Relaxed structures: C2/m Lu2Si2O7(010) on Fd-3m Si(111)

3 cells of Lu2Si2O7(010) on 7 of Si(111), with [100] along [1-21]; the film is strained by +0.0% and −3.2% in the plane and +2.6% along its normal. The learned potential PET-MAD placed the film on the substrate, for up to three pairs of terminations. DFT then relaxed up to 6 Å on each side of the interface, with the rest of the substrate held and the rest of the film rigid, and the same atoms of each slab alone.

The interface (7 H, 30 Lu, 105 O and 142 Si atoms), relaxed in r2SCAN+rVV10:
284
Lattice="0 6.6516 0 -13.441 -3.3258 0 0 0 60.48" pbc="T T F"
H -13.43 -3.32 6.579
H -11.509 0.006 6.579
H -7.669 0.006 6.579
H -3.829 0.006 6.579
H -9.589 3.332 6.579
H -5.749 3.332 6.579
H -1.909 3.332 6.579
Si -13.432 -3.322 8.073
Si -11.512 0.004 8.073
Si -7.672 0.004 8.073
Si -3.832 0.004 8.073
Si -9.592 3.33 8.073
Si -5.752 3.33 8.073
Si -1.911 3.33 8.073
Si -11.513 -2.215 8.829
Si -13.433 1.111 8.829
Si -9.593 1.111 8.829
Si -5.753 1.111 8.829
Si -1.913 1.111 8.829
Si -7.673 4.437 8.829
Si -3.833 4.437 8.829
Si -11.512 -2.214 11.178
Si -13.432 1.112 11.178
Si -9.591 1.112 11.178
Si -5.751 1.112 11.178
Si -1.911 1.112 11.178
Si -7.671 4.438 11.178
Si -3.831 4.438 11.178
Si -13.431 -1.106 11.957
Si -9.591 -1.106 11.957
Si -5.751 -1.106 11.957
Si -11.511 2.22 11.957
Si -7.671 2.22 11.957
Si -3.831 2.22 11.957
Si -1.911 5.546 11.957
Si -9.601 -1.109 14.304
Si -5.76 -1.109 14.304
Si -11.521 2.217 14.304
Si -7.681 2.217 14.304
Si -3.84 2.217 14.304
Si 0 2.217 14.304
Si -1.92 5.543 14.304
Si -11.521 0 15.088
Si -7.681 0 15.088
Si -3.84 0 15.088
Si 0 0 15.088
Si -9.601 3.326 15.088
Si -5.76 3.326 15.088
Si -1.92 3.326 15.088
Si -11.521 0 17.44
Si -7.681 0 17.44
Si -3.84 0 17.44
Si 0 0 17.44
Si -9.601 3.326 17.44
Si -5.76 3.326 17.44
Si -1.92 3.326 17.44
Si -11.521 -2.217 18.224
Si -9.601 1.109 18.224
Si -5.76 1.109 18.224
Si -1.92 1.109 18.224
Si -7.681 4.434 18.224
Si -3.84 4.434 18.224
Si 0 4.434 18.224
Si -11.521 -2.217 20.575
Si -9.601 1.109 20.575
Si -5.76 1.109 20.575
Si -1.92 1.109 20.575
Si -7.681 4.434 20.575
Si -3.84 4.434 20.575
Si 0 4.434 20.575
Si -9.601 -1.109 21.359
Si -5.76 -1.109 21.359
Si -11.521 2.217 21.359
Si -7.681 2.217 21.359
Si -3.84 2.217 21.359
Si 0 2.217 21.359
Si -1.92 5.543 21.359
Si -9.601 -1.109 23.711
Si -5.76 -1.109 23.711
Si -11.521 2.217 23.711
Si -7.681 2.217 23.711
Si -3.84 2.217 23.711
Si 0 2.217 23.711
Si -1.92 5.543 23.711
Si -11.521 0 24.495
Si -7.681 0 24.495
Si -3.84 0 24.495
Si 0 0 24.495
Si -9.601 3.326 24.495
Si -5.76 3.326 24.495
Si -1.92 3.326 24.495
Si -11.497 0.018 26.825
Si -0.025 0.037 26.846
Si -1.912 3.333 26.813
Si -7.67 -0.039 26.891
Si -3.85 0.048 26.878
Si -9.591 3.306 26.864
Si -5.804 3.335 26.868
Si -11.514 -2.202 27.547
Si -13.42 1.132 27.546
Si -3.843 4.444 27.516
Si -9.578 1.081 27.659
Si -5.795 1.126 27.707
Si -1.926 1.159 27.682
Si -7.718 4.411 27.792
Si -11.663 -2.13 29.871
Si -0.073 4.341 29.899
Si -3.812 4.389 29.853
Si -5.776 -1.081 29.991
Si -1.954 1.284 30.046
Si -9.615 1.033 30.061
Si -5.742 1.248 30.096
Si -11.594 2.251 30.124
Si -7.777 4.357 30.248
Si -1.907 5.649 30.378
Si -9.796 -1.216 30.927
Si -0.006 2.24 30.979
Si -3.844 2.322 31.004
Si -7.755 2.088 31.074
O -10.252 -1.184 32.585
Lu -11.753 0.754 32.656
O -7.825 1.548 32.721
Lu -6.394 -0.519 32.791
Lu -2.804 4.721 32.89
O -4.072 0.032 32.953
O -5.836 4.182 33.045
O -12.501 2.626 33.053
O -1.748 2.94 33.254
O -9.187 3.423 33.885
Si -9.559 -1.665 34.047
O -8.15 -0.874 34.106
O -10.2 1.073 34.119
Si -8.787 1.872 34.095
O -12.752 0.091 34.335
O -1.359 5.471 34.282
Si -4.344 0.658 34.429
Si -13.363 2.906 34.373
O -4.824 2.198 34.51
Si -0.756 2.655 34.466
Si -5.26 3.748 34.483
O -5.754 -0.085 34.719
O -0.29 1.121 34.712
O -3.856 4.514 34.693
O -10.466 -1.452 35.399
O -8.012 1.576 35.494
O -3.296 0.41 35.622
O -12.5 2.473 35.727
O -6.259 4.106 35.705
O -1.428 3.111 35.888
Lu -11.437 0.569 35.968
Lu -7.216 -0.515 36.061
Lu -2.436 5.028 36.129
Lu -11.523 -2.744 37.064
Lu -2.533 1.73 37.111
Lu -7.05 2.76 37.113
O -10.526 1.903 37.428
O -8.036 -1.895 37.457
O -12.381 -0.713 37.468
O -1.593 -0.259 37.494
O -6.145 0.759 37.478
O -3.495 3.701 37.474
O -12.787 -3.152 38.806
O -10.236 -2.344 38.806
Si -8.836 -1.535 38.806
O -4.793 -1.084 38.807
Si -13.316 -0.427 38.806
O -9.273 0.025 38.807
Si -5.227 0.477 38.806
O -3.826 1.282 38.806
Si -9.707 1.586 38.806
O -1.275 2.091 38.806
O -8.306 2.391 38.806
O -5.755 3.199 38.806
Si -4.356 4.008 38.806
O -0.312 4.459 38.807
Si -0.747 6.02 38.806
O -7.979 -1.841 40.157
O -12.459 -0.732 40.157
O -1.602 -0.325 40.159
O -6.083 0.783 40.159
O -10.563 1.892 40.159
O -3.498 3.703 40.157
Lu -11.512 -2.746 40.503
Lu -2.551 1.689 40.503
Lu -7.032 2.797 40.503
Lu -7.032 -0.529 41.59
Lu -11.512 0.58 41.59
Lu -2.551 5.014 41.59
O -10.565 -1.435 41.936
O -3.498 0.376 41.936
O -7.978 1.485 41.936
O -12.459 2.593 41.936
O -1.604 3 41.936
O -6.085 4.109 41.936
Si -9.707 -1.74 43.288
O -8.306 -0.935 43.288
O -5.755 -0.126 43.287
O -12.787 0.174 43.288
Si -4.356 0.682 43.287
O -10.236 0.982 43.287
O -0.312 1.133 43.288
Si -8.836 1.79 43.287
O -4.793 2.242 43.288
Si -0.747 2.694 43.288
Si -13.316 2.899 43.287
O -9.273 3.35 43.288
Si -5.227 3.803 43.288
O -3.826 4.608 43.288
O -1.275 5.417 43.287
O -10.563 -1.434 44.64
O -3.498 0.377 44.639
O -7.979 1.485 44.639
O -12.459 2.594 44.639
O -1.602 3.001 44.64
O -6.083 4.109 44.64
Lu -7.032 -0.529 44.984
Lu -11.512 0.58 44.984
Lu -2.551 5.014 44.984
Lu -11.512 -2.746 46.072
Lu -2.551 1.689 46.072
Lu -7.032 2.797 46.072
O -7.978 -1.841 46.418
O -12.459 -0.733 46.418
O -1.604 -0.326 46.418
O -6.085 0.783 46.418
O -10.565 1.891 46.418
O -3.498 3.702 46.418
O -12.787 -3.152 47.769
O -10.236 -2.344 47.769
Si -8.836 -1.535 47.769
O -4.793 -1.084 47.77
Si -13.316 -0.427 47.769
O -9.273 0.025 47.77
Si -5.227 0.477 47.769
O -3.826 1.282 47.769
Si -9.707 1.586 47.769
O -1.275 2.091 47.769
O -8.306 2.391 47.769
O -5.755 3.199 47.769
Si -4.356 4.008 47.769
O -0.312 4.459 47.77
Si -0.747 6.02 47.769
O -7.99 -1.853 49.115
O -12.47 -0.745 49.115
O -1.592 -0.312 49.116
O -6.072 0.796 49.116
O -10.553 1.905 49.116
O -3.509 3.69 49.115
Lu -11.514 -2.746 49.53
Lu -2.553 1.688 49.53
Lu -7.033 2.797 49.53
Lu -7.029 -0.529 50.528
Lu -11.51 0.579 50.528
Lu -2.549 5.014 50.528
O -10.579 -1.453 51
O -3.483 0.39 51.001
O -7.964 1.499 51.001
O -12.444 2.607 51.001
O -1.618 2.982 51
O -6.098 4.09 51
O -8.283 -1.013 52.217
O -5.779 -0.05 52.219
O -12.764 0.096 52.217
O -10.259 1.059 52.219
O -3.803 4.53 52.217
O -1.299 5.493 52.219
Si -9.736 -1.758 52.381
Si -4.327 0.695 52.383
O -0.311 1.131 52.365
Si -8.807 1.803 52.383
O -4.791 2.24 52.365
Si -0.775 2.677 52.381
Si -13.287 2.912 52.383
O -9.271 3.348 52.365
Si -5.255 3.785 52.381
O -10.422 -1.27 53.748
O -1.461 3.165 53.748
O -5.942 4.273 53.748
Lu -7.035 -0.532 53.769
O -3.638 0.211 53.751
Lu -11.515 0.577 53.769
O -8.118 1.319 53.751
O -12.599 2.428 53.751
Lu -2.554 5.011 53.769

The strained slab of C2/m Lu2Si2O7(010) alone (30 Lu, 105 O and 30 Si atoms), relaxed in r2SCAN+rVV10:
165
Lattice="0 6.6516 0 -13.441 -3.3258 0 0 0 34.56" pbc="T T F"
O -10.471 -1.231 6.875
Lu -7.067 -0.509 6.855
O -3.662 0.215 6.875
Lu -11.548 0.6 6.855
O -8.143 1.324 6.875
O -12.623 2.432 6.875
O -1.51 3.203 6.875
O -5.99 4.312 6.874
Lu -2.587 5.035 6.855
Si -9.769 -1.731 8.236
Si -4.364 0.715 8.235
O -0.346 1.155 8.203
Si -8.845 1.824 8.235
O -4.826 2.264 8.203
Si -0.808 2.704 8.236
Si -13.325 2.932 8.235
O -9.307 3.372 8.203
Si -5.289 3.812 8.236
O -8.312 -0.991 8.393
O -5.822 -0.025 8.392
O -12.792 0.118 8.393
O -10.302 1.083 8.392
O -3.832 4.552 8.393
O -1.341 5.518 8.392
O -10.614 -1.427 9.612
O -3.52 0.411 9.612
O -8 1.52 9.612
O -12.481 2.628 9.612
O -1.653 3.008 9.612
O -6.134 4.116 9.612
Lu -7.066 -0.507 10.069
Lu -11.547 0.601 10.069
Lu -2.586 5.036 10.069
Lu -11.548 -2.724 11.076
Lu -2.587 1.71 11.076
Lu -7.068 2.819 11.076
O -8.013 -1.835 11.457
O -12.494 -0.727 11.457
O -1.641 -0.286 11.457
O -6.121 0.822 11.457
O -10.602 1.931 11.457
O -3.533 3.708 11.457
O -12.823 -3.129 12.799
O -10.272 -2.321 12.798
Si -8.872 -1.512 12.798
O -4.829 -1.061 12.799
Si -13.353 -0.404 12.798
O -9.309 0.048 12.799
Si -5.263 0.5 12.799
O -3.862 1.306 12.799
Si -9.743 1.609 12.799
O -1.311 2.114 12.798
O -8.342 2.414 12.799
O -5.792 3.223 12.798
Si -4.392 4.031 12.798
O -0.349 4.482 12.799
Si -0.783 6.043 12.799
O -8.015 -1.817 14.15
O -12.495 -0.709 14.15
O -3.535 3.726 14.15
O -1.639 -0.302 14.151
O -6.119 0.807 14.151
O -10.599 1.915 14.151
Lu -11.548 -2.723 14.495
Lu -2.587 1.712 14.495
Lu -7.068 2.82 14.495
Lu -7.068 -0.506 15.583
Lu -11.548 0.603 15.583
Lu -2.587 5.037 15.583
O -10.601 -1.411 15.929
O -3.534 0.399 15.929
O -8.014 1.508 15.929
O -12.495 2.616 15.929
O -1.641 3.023 15.929
O -6.121 4.132 15.929
Si -9.743 -1.717 17.28
O -8.342 -0.912 17.28
O -5.792 -0.103 17.28
O -12.823 0.197 17.28
Si -4.392 0.705 17.28
O -10.272 1.005 17.28
O -0.349 1.156 17.281
Si -8.872 1.814 17.28
O -4.829 2.265 17.281
Si -0.783 2.717 17.28
Si -13.353 2.922 17.28
O -9.309 3.373 17.281
Si -5.263 3.826 17.28
O -3.862 4.631 17.28
O -1.311 5.44 17.28
O -10.599 -1.411 18.633
O -3.535 0.4 18.631
O -8.015 1.508 18.631
O -12.495 2.617 18.631
O -1.639 3.024 18.633
O -6.119 4.132 18.633
Lu -7.068 -0.505 18.977
Lu -11.548 0.603 18.977
Lu -2.587 5.037 18.977
Lu -11.548 -2.723 20.064
Lu -2.587 1.712 20.064
Lu -7.068 2.82 20.064
O -8.014 -1.818 20.41
O -12.495 -0.71 20.41
O -1.641 -0.303 20.41
O -6.121 0.806 20.41
O -10.601 1.914 20.41
O -3.534 3.725 20.41
O -12.823 -3.129 21.762
O -10.272 -2.321 21.761
Si -8.872 -1.512 21.761
O -4.829 -1.061 21.762
Si -13.353 -0.404 21.761
O -9.309 0.048 21.762
Si -5.263 0.5 21.762
O -3.862 1.306 21.762
Si -9.743 1.609 21.762
O -1.311 2.114 21.761
O -8.342 2.414 21.762
O -5.792 3.223 21.761
Si -4.392 4.031 21.761
O -0.349 4.482 21.762
Si -0.783 6.043 21.762
O -8.026 -1.83 23.108
O -12.506 -0.722 23.108
O -1.628 -0.289 23.109
O -6.108 0.819 23.109
O -10.589 1.928 23.109
O -3.545 3.713 23.108
Lu -11.55 -2.723 23.522
Lu -2.589 1.711 23.522
Lu -7.07 2.82 23.522
Lu -7.066 -0.506 24.52
Lu -11.546 0.603 24.52
Lu -2.585 5.037 24.52
O -10.615 -1.43 24.992
O -3.52 0.413 24.994
O -8 1.522 24.994
O -12.48 2.63 24.994
O -1.654 3.005 24.992
O -6.135 4.113 24.992
O -8.319 -0.99 26.209
O -5.815 -0.027 26.212
O -12.8 0.119 26.209
O -10.296 1.082 26.212
O -3.839 4.553 26.209
O -1.335 5.516 26.212
Si -9.772 -1.734 26.373
Si -4.363 0.718 26.375
O -0.347 1.154 26.358
Si -8.843 1.826 26.375
O -4.827 2.263 26.358
Si -0.811 2.7 26.373
Si -13.323 2.935 26.375
O -9.307 3.372 26.358
Si -5.292 3.809 26.373
O -10.458 -1.247 27.741
O -3.674 0.234 27.743
O -8.155 1.342 27.743
O -12.635 2.451 27.743
O -1.498 3.188 27.741
O -5.978 4.296 27.741
Lu -7.071 -0.508 27.761
Lu -11.551 0.6 27.761
Lu -2.59 5.035 27.761
